Relaxed surfaces of NiPd3 (P4/nmm)

Miller indices refer to the conventional cell with roughly a = 2.7 Å, c = 14.8 Å. A slab's termination, or an adsorbate's site, needn't be the most stable one. Unless it was free, the lattice is the bulk crystal's, which may come from another functional.

A (001) slab (2 Ni and 6 Pd atoms, net moment 3.4 μB), relaxed in r2SCAN:
8
Lattice="2.7376 0 0 0 2.7376 0 0 0 27.1484" pbc="T T F"
Pd 2.053 2.053 7.177
Pd 0.684 0.684 9.137
Pd 2.053 2.053 11.143
Ni 0.684 0.684 12.871
Ni 2.053 2.053 14.277
Pd 0.684 0.684 16.006
Pd 2.053 2.053 18.011
Pd 0.684 0.684 19.971

A (104) slab (10 Ni and 30 Pd atoms, net moment 19.5 μB), relaxed in r2SCAN:
40
Lattice="2.7376 0 0 0 18.4469 0 0 0 23.509" pbc="T T F"
Pd 2.053 0.695 7.223
Pd 0.684 3.14 7.242
Pd 2.053 5.554 7.246
Pd 0.684 7.956 7.292
Pd 2.053 10.362 7.413
Ni 0.684 16.923 7.406
Pd 0.684 12.785 7.544
Ni 2.053 14.941 7.623
Pd 0.684 1.55 9.485
Pd 2.053 3.953 9.503
Pd 0.684 6.344 9.518
Ni 0.684 15.339 9.527
Pd 2.053 17.573 9.467
Pd 2.053 8.748 9.593
Pd 0.684 11.167 9.734
Ni 2.053 13.348 9.702
Ni 0.684 13.738 11.646
Pd 2.053 15.952 11.621
Pd 2.053 2.34 11.747
Pd 0.684 18.39 11.729
Pd 0.684 4.731 11.762
Pd 2.053 7.128 11.78
Pd 0.684 9.566 11.888
Ni 2.053 11.78 11.863
Ni 0.684 12.17 13.807
Pd 2.053 14.351 13.775
Pd 0.684 16.77 13.916
Pd 2.053 0.727 13.991
Pd 0.684 3.118 14.006
Pd 2.053 5.521 14.024
Pd 0.684 7.945 14.042
Ni 2.053 10.179 13.982
Ni 0.684 10.577 15.886
Pd 2.053 12.733 15.965
Ni 2.053 8.595 16.103
Pd 0.684 15.157 16.096
Pd 2.053 17.562 16.217
Pd 0.684 1.517 16.263
Pd 2.053 3.931 16.267
Pd 0.684 6.376 16.286

A (103) slab (10 Ni and 30 Pd atoms, net moment 19.7 μB), relaxed in r2SCAN:
40
Lattice="2.7376 0 0 0 16.9654 0 0 0 25.7407" pbc="T T F"
Pd 0.684 9.169 7.523
Ni 2.053 11.325 7.578
Pd 2.053 6.745 7.678
Pd 0.684 4.321 7.851
Pd 2.053 1.912 8.108
Pd 0.684 16.471 8.423
Pd 2.053 14.017 8.641
Ni 0.684 11.97 9.356
Ni 2.053 9.971 9.604
Pd 0.684 7.798 9.888
Pd 2.053 5.379 10.029
Pd 0.684 2.988 10.255
Pd 2.053 0.632 10.566
Pd 0.684 15.218 10.832
Pd 2.053 12.865 11.235
Ni 0.684 10.635 11.52
Ni 2.053 8.7 11.922
Pd 0.684 6.496 12.199
Pd 2.053 4.052 12.398
Pd 0.684 1.707 12.729
Pd 2.053 16.321 13.011
Pd 0.684 13.976 13.343
Pd 2.053 11.532 13.541
Ni 0.684 9.327 13.819
Ni 2.053 7.392 14.221
Pd 0.684 5.162 14.506
Pd 2.053 2.81 14.908
Pd 0.684 0.43 15.175
Pd 2.053 15.04 15.486
Pd 0.684 12.649 15.711
Pd 2.053 10.23 15.852
Ni 0.684 8.056 16.136
Ni 2.053 6.057 16.385
Pd 0.684 4.011 17.099
Pd 2.053 1.557 17.318
Pd 0.684 16.116 17.632
Pd 2.053 13.707 17.89
Pd 0.684 11.283 18.063
Ni 0.684 6.702 18.162
Pd 2.053 8.859 18.218

A (102) slab (8 Ni and 24 Pd atoms, net moment 15.9 μB), relaxed in r2SCAN:
32
Lattice="2.7376 0 0 0 15.8226 0 0 0 23.9537" pbc="T T F"
Pd 2.053 5.085 7.175
Ni 2.053 13.609 7.685
Pd 0.684 2.803 7.789
Pd 0.684 11.464 7.903
Pd 2.053 9.074 8.334
Pd 2.053 0.484 8.356
Pd 0.684 6.729 8.855
Ni 0.684 14.425 9.395
Pd 2.053 4.376 9.707
Ni 2.053 12.49 9.89
Pd 0.684 2.04 10.362
Pd 0.684 10.352 10.383
Pd 2.053 7.974 10.893
Pd 2.053 15.619 11.108
Pd 0.684 5.739 11.642
Ni 0.684 13.46 11.703
Pd 2.053 3.452 12.312
Ni 2.053 11.554 12.251
Pd 0.684 9.395 12.846
Pd 0.684 1.217 13.061
Pd 2.053 7.151 13.592
Pd 2.053 14.662 13.571
Ni 0.684 12.524 14.064
Pd 0.684 4.815 14.246
Ni 2.053 10.588 14.559
Pd 2.053 2.462 15.099
Pd 0.684 0.118 15.619
Pd 0.684 8.707 15.598
Pd 2.053 13.55 16.051
Pd 2.053 6.389 16.164
Ni 0.684 11.405 16.268
Pd 0.684 4.106 16.778

A (101) slab (8 Ni and 24 Pd atoms, net moment 16 μB), relaxed in r2SCAN:
32
Lattice="2.7376 0 0 0 15.0953 0 0 0 24.782" pbc="T T F"
Pd 0.684 4.011 7.254
Pd 0.684 8.057 7.843
Ni 2.053 14.206 7.955
Pd 2.053 1.821 8.172
Pd 0.684 12.14 8.527
Pd 2.053 5.878 8.713
Pd 2.053 9.874 9.342
Ni 0.684 0.173 9.526
Pd 0.684 3.751 9.869
Ni 2.053 13.45 10.329
Pd 0.684 7.592 10.437
Pd 2.053 1.657 10.992
Pd 0.684 11.443 11.181
Pd 2.053 5.473 11.548
Ni 0.684 14.734 11.948
Pd 2.053 9.236 12.134
Pd 0.684 3.377 12.648
Ni 2.053 12.974 12.834
Pd 0.684 7.14 13.234
Pd 2.053 1.17 13.601
Pd 0.684 10.956 13.79
Pd 2.053 5.021 14.345
Ni 0.684 14.258 14.453
Pd 2.053 8.862 14.913
Ni 2.053 12.44 15.256
Pd 0.684 2.739 15.44
Pd 0.684 6.735 16.069
Pd 2.053 0.473 16.255
Pd 0.684 10.792 16.61
Ni 0.684 13.502 16.827
Pd 2.053 4.556 16.939
Pd 2.053 8.601 17.528

A (110) slab (12 Ni and 36 Pd atoms, net moment 21.5 μB), relaxed in r2SCAN:
48
Lattice="3.8716 0 0 0 14.845 0 0 0 23.9589" pbc="T T F"
Pd 0 4.441 7.116
Pd 1.936 6.437 7.093
Pd 0 8.408 7.093
Pd 1.936 10.404 7.116
Pd 1.936 2.339 7.157
Pd 0 12.506 7.157
Ni 0 0.669 7.37
Ni 1.936 14.176 7.37
Pd 1.936 4.452 9.024
Pd 0 6.434 9.014
Pd 1.936 8.411 9.014
Pd 0 10.393 9.024
Pd 0 2.477 9.092
Pd 1.936 12.368 9.092
Ni 1.936 0.76 9.205
Ni 0 14.085 9.205
Ni 0 0.745 11.048
Pd 1.936 2.512 11.029
Pd 0 4.51 10.991
Pd 1.936 6.456 10.976
Pd 0 8.389 10.976
Pd 1.936 10.335 10.991
Pd 0 12.333 11.029
Ni 1.936 14.1 11.048
Ni 1.936 0.745 12.911
Pd 0 2.512 12.93
Pd 1.936 12.333 12.93
Ni 0 14.1 12.911
Pd 1.936 4.51 12.968
Pd 0 6.456 12.983
Pd 1.936 8.389 12.983
Pd 0 10.335 12.968
Ni 0 0.76 14.753
Ni 1.936 14.085 14.753
Pd 1.936 2.477 14.867
Pd 0 4.452 14.935
Pd 1.936 6.434 14.945
Pd 0 8.411 14.945
Pd 1.936 10.393 14.935
Pd 0 12.368 14.867
Ni 1.936 0.669 16.589
Ni 0 14.176 16.589
Pd 0 2.339 16.802
Pd 1.936 4.441 16.843
Pd 0 10.404 16.843
Pd 1.936 12.506 16.802
Pd 0 6.437 16.866
Pd 1.936 8.408 16.866
